Relaxed surfaces of Tl2Ag2SiS4 (Ibam)

Miller indices refer to the conventional cell with roughly a = 5.9 Å, b = 11.3 Å, c = 12.0 Å. A slab's termination, or an adsorbate's site, needn't be the most stable one. Unless it was free, the lattice is the bulk crystal's, which may come from another functional.

A (001) slab (8 Ag, 16 S, 4 Si and 8 Tl atoms), relaxed in r2SCAN+rVV10:
36
Lattice="5.7499 0 0 0 11.3619 0 0 0 27.133" pbc="T T F"
Tl 1.783 1.407 7.736
Tl 1.092 7.088 7.736
S 1.862 4.521 8.975
S 1.013 10.202 8.975
S 4.596 1.354 9.058
S 4.029 7.035 9.058
Si 5.644 0.017 10.345
Ag 0.122 3.398 10.303
Si 2.981 5.698 10.345
Ag 2.753 9.079 10.303
Ag 2.923 2.36 10.669
Ag 5.702 8.041 10.669
S 1.065 1.153 11.746
S 4.113 4.511 11.71
S 1.81 6.834 11.746
S 4.512 10.192 11.71
Tl 1.41 4.307 13.481
Tl 1.465 9.988 13.481
Tl 4.285 1.374 13.652
Tl 4.34 7.055 13.652
S 1.238 1.17 15.423
S 3.94 4.527 15.387
S 1.637 6.851 15.423
S 4.685 10.208 15.387
Ag 0.048 3.321 16.464
Ag 2.827 9.002 16.464
Ag 2.997 2.282 16.83
Si 2.769 5.664 16.788
Ag 5.628 7.963 16.83
Si 0.106 11.345 16.788
S 1.721 4.327 18.075
S 1.154 10.008 18.075
S 4.737 1.16 18.158
S 3.888 6.841 18.158
Tl 4.658 4.274 19.397
Tl 3.967 9.955 19.397

A (001) slab (12 Ag, 24 S, 6 Si and 12 Tl atoms), relaxed in r2SCAN+rVV10 with the first 22 atoms held:
54
Lattice="5.7499 0 0 0 11.3619 0 0 0 33.4996" pbc="T T F"
Tl 4.254 1.365 13.567
Tl 1.379 4.316 13.567
Tl 4.371 7.046 13.567
Tl 1.496 9.997 13.567
S 1.128 1.199 15.393
S 4.003 4.482 15.393
S 1.747 6.88 15.393
S 4.622 10.163 15.393
Si 0 0 16.75
Ag 2.875 2.338 16.75
Ag 0 3.343 16.75
Si 2.875 5.681 16.75
Ag 0 8.019 16.75
Ag 2.875 9.024 16.75
S 4.622 1.199 18.106
S 1.747 4.482 18.106
S 4.003 6.88 18.106
S 1.128 10.163 18.106
Tl 1.496 1.365 19.933
Tl 4.371 4.316 19.933
Tl 1.379 7.046 19.933
Tl 4.254 9.997 19.933
Tl 1.78 1.402 7.732
Tl 1.095 7.083 7.732
S 1.86 4.515 8.969
S 1.015 10.195 8.969
S 4.593 1.348 9.061
S 4.032 7.029 9.061
Si 5.646 0.008 10.342
Ag 0.122 3.395 10.303
Si 2.979 5.689 10.342
Ag 2.753 9.076 10.303
Ag 2.915 2.359 10.663
Ag 5.71 8.04 10.663
S 1.06 1.148 11.744
S 4.11 4.503 11.709
S 1.815 6.829 11.744
S 4.515 10.184 11.709
S 4.515 1.178 21.791
S 1.815 4.533 21.756
S 4.11 6.859 21.791
S 1.06 10.214 21.756
Ag 5.71 3.322 22.836
Ag 2.915 9.003 22.836
Ag 2.753 2.286 23.197
Si 2.979 5.673 23.157
Ag 0.122 7.967 23.197
Si 5.646 11.354 23.157
S 4.032 4.333 24.439
S 4.593 10.014 24.439
S 1.015 1.166 24.53
S 1.86 6.847 24.53
Tl 1.095 4.279 25.767
Tl 1.78 9.96 25.767
